Relaxed structures: R-3m Y2C(0001) on Pbcn W2C(101)

4 cells of Y2C(0001) on 1 of W2C(101), with [10-10] along [010]; the film is strained by −2.9% and −3.0% in the plane and +1.8% along its normal. The learned potential PET-MAD placed the film on the substrate, for up to three pairs of terminations. DFT then relaxed up to 6 Å on each side of the interface, with the rest of the substrate held and the rest of the film rigid, and the same atoms of each slab alone.

The interface (22 C, 28 W and 16 Y atoms), relaxed in r2SCAN+rVV10:
66
Lattice="6.063 0 0 0 7.0081 0 0 0 35.84" pbc="T T F"
C 2.153 1.504 6.846
W 3.8 2.775 6.994
W 0.66 2.984 7.074
C 0.709 5.002 7.068
W 0.856 6.998 7.505
W 3.634 0.186 7.621
W 2.312 4.924 8.491
W 5.313 4.869 8.631
C 3.771 3.426 8.886
C 5.327 6.933 8.866
W 5.353 2.012 9.12
W 2.248 1.967 9.167
W 3.778 6.793 10.321
W 0.76 6.766 10.36
C 2.295 5.332 10.587
C 0.743 1.848 10.651
W 0.746 3.945 10.877
W 3.785 3.887 10.924
W 2.287 1.732 12.063
W 5.318 1.69 12.111
C 3.766 0.271 12.37
C 5.329 3.775 12.37
W 5.318 5.861 12.629
W 2.287 5.818 12.677
W 0.749 3.591 13.844
W 3.772 3.633 13.792
C 0.746 5.703 14.101
C 2.291 2.192 14.185
W 3.774 0.726 14.439
W 0.743 0.794 14.394
W 2.297 5.608 15.522
W 5.327 5.55 15.556
C 3.783 4.115 15.787
C 5.322 0.605 15.891
W 5.359 2.694 16.127
W 2.35 2.617 16.304
W 3.674 0.425 17.214
W 0.797 0.506 17.29
W 0.715 4.526 17.613
W 3.804 4.73 17.708
C 0.745 2.489 17.822
C 2.185 6.017 17.8
Y 5.264 2.021 19.832
Y 2.233 3.518 20.046
Y 2.263 0.014 20.136
Y 5.302 5.511 20.176
C 3.25 1.856 21.46
C 0.227 3.63 21.526
C 0.255 0.136 21.581
C 3.263 5.386 21.614
Y 4.279 0.175 22.82
Y 1.238 1.891 22.783
Y 4.272 3.604 22.778
Y 1.237 5.359 22.851
Y 0.284 0.163 26.328
Y 3.316 1.915 26.328
Y 0.284 3.667 26.328
Y 3.316 5.419 26.328
C 4.322 0.164 27.723
C 1.291 1.916 27.723
C 4.322 3.668 27.723
C 1.291 5.42 27.723
Y 2.305 0.165 29.067
Y 5.337 1.917 29.067
Y 2.305 3.669 29.067
Y 5.337 5.421 29.067

The strained slab of R-3m Y2C(0001) alone (8 C and 16 Y atoms), relaxed in r2SCAN+rVV10:
24
Lattice="6.063 0 0 0 7.0081 0 0 0 22.4" pbc="T T F"
Y 2.289 0.153 6.829
Y 5.321 1.905 6.829
Y 2.289 3.657 6.829
Y 5.321 5.409 6.829
C 0.264 0.153 8.11
C 3.296 1.905 8.11
C 0.264 3.657 8.11
C 3.296 5.409 8.11
Y 4.31 0.154 9.537
Y 1.278 1.906 9.537
Y 4.31 3.658 9.537
Y 1.278 5.41 9.537
Y 0.221 0.194 12.947
Y 3.252 1.946 12.947
Y 0.221 3.698 12.947
Y 3.252 5.45 12.947
C 4.259 0.195 14.341
C 1.227 1.947 14.341
C 4.259 3.699 14.341
C 1.227 5.451 14.341
Y 2.242 0.196 15.686
Y 5.274 1.948 15.686
Y 2.242 3.7 15.686
Y 5.274 5.452 15.686

The interface (22 C, 28 W and 16 Y atoms), relaxed in r2SCAN+rVV10:
66
Lattice="6.063 0 0 0 7.0081 0 0 0 35.84" pbc="T T F"
W 2.565 5.11 6.578
C 2.232 1.536 7.37
W 3.74 2.931 7.382
C 0.724 5.04 7.416
W 0.682 2.938 7.482
W 0.874 0.052 7.977
W 3.622 0.082 7.96
W 5.388 4.824 9.005
W 2.29 4.843 9.069
C 3.818 3.395 9.349
C 5.292 6.902 9.28
W 2.283 1.952 9.65
W 5.374 1.988 9.561
W 0.74 6.759 10.797
W 3.779 6.801 10.764
C 0.743 1.841 11.099
C 2.298 5.354 11.115
W 0.746 3.939 11.345
W 3.793 3.882 11.388
W 2.287 1.732 12.526
W 5.318 1.69 12.573
C 3.766 0.271 12.833
C 5.329 3.775 12.833
W 2.277 5.828 13.149
W 5.318 5.857 13.109
W 0.709 3.599 14.338
W 3.739 3.647 14.259
C 2.274 2.191 14.615
C 0.743 5.684 14.607
W 3.798 0.747 14.876
W 0.742 0.776 14.85
W 2.348 5.554 16.048
W 5.289 5.499 16.066
C 5.297 0.583 16.324
C 3.784 4.09 16.373
W 5.301 2.692 16.582
W 2.368 2.607 16.681
W 3.641 0.441 17.628
W 0.747 0.508 17.69
W 0.806 4.606 17.94
C 0.747 2.542 18.2
C 2.309 5.993 18.232
Y 5.249 1.951 20.15
Y 5.119 5.54 20.228
Y 2.164 3.549 20.27
Y 2.127 0.097 20.41
C 4.176 3.701 21.608
C 1.146 1.925 21.744
C 4.182 0.169 21.78
C 1.147 5.403 21.783
Y 0.127 0.172 23.037
Y 3.199 1.934 23
Y 0.119 3.676 22.976
Y 3.172 5.385 23.025
Y 4.089 0.169 26.517
Y 1.058 1.921 26.517
Y 4.089 3.673 26.517
Y 1.058 5.425 26.517
C 0.051 0.17 27.912
C 3.083 1.922 27.912
C 0.051 3.674 27.912
C 3.083 5.426 27.912
Y 2.068 0.171 29.256
Y 5.099 1.923 29.256
Y 2.068 3.675 29.256
Y 5.099 5.427 29.256

The interface (22 C, 28 W and 16 Y atoms), relaxed in r2SCAN+rVV10:
66
Lattice="6.063 0 0 0 7.0081 0 0 0 35.84" pbc="T T F"
C 2.151 1.391 6.78
C 0.673 4.933 6.931
W 0.808 2.894 6.994
W 0.758 6.919 7.332
W 3.597 0.171 7.486
W 2.331 4.923 8.39
W 5.308 4.829 8.519
C 3.792 3.446 8.589
C 5.316 6.939 8.72
W 2.308 2.037 8.934
W 5.318 2.058 8.902
W 3.797 6.783 10.15
W 0.769 6.781 10.198
C 0.747 1.851 10.429
C 2.289 5.332 10.439
W 0.733 3.931 10.703
W 3.775 3.883 10.769
W 2.287 1.732 11.888
W 5.318 1.69 11.935
C 3.766 0.271 12.194
C 5.329 3.775 12.194
W 2.287 5.818 12.501
W 5.318 5.861 12.454
W 3.792 3.62 13.624
W 0.744 3.594 13.669
C 2.3 2.16 13.919
C 0.743 5.691 13.947
W 0.739 0.772 14.247
W 3.8 0.717 14.274
W 5.331 5.536 15.413
W 2.293 5.599 15.397
C 3.788 4.12 15.636
C 5.3 0.609 15.762
W 2.221 2.699 15.933
W 5.375 2.708 16.047
W 0.844 0.433 17.078
W 3.742 0.416 17.183
W 0.709 4.566 17.549
W 3.77 4.499 17.627
C 0.83 2.475 17.676
C 2.28 5.965 17.68
W 2.771 2.329 18.538
Y 5.419 2.339 19.784
Y 2.073 0.213 20.124
Y 5.13 5.841 20.08
Y 2.075 4.244 20.341
C 3.124 2.215 21.08
C 0.125 0.479 21.507
C 0.092 4.054 21.629
C 3.166 5.792 21.733
Y 4.137 0.652 22.714
Y 1.108 2.24 22.724
Y 4.153 3.974 22.808
Y 1.033 5.812 22.977
Y 0.152 0.549 26.272
Y 3.183 2.301 26.272
Y 0.152 4.053 26.272
Y 3.183 5.805 26.272
C 4.19 0.55 27.667
C 1.158 2.302 27.667
C 4.19 4.054 27.667
C 1.158 5.806 27.667
Y 2.173 0.551 29.011
Y 5.204 2.303 29.011
Y 2.173 4.055 29.011
Y 5.204 5.807 29.011
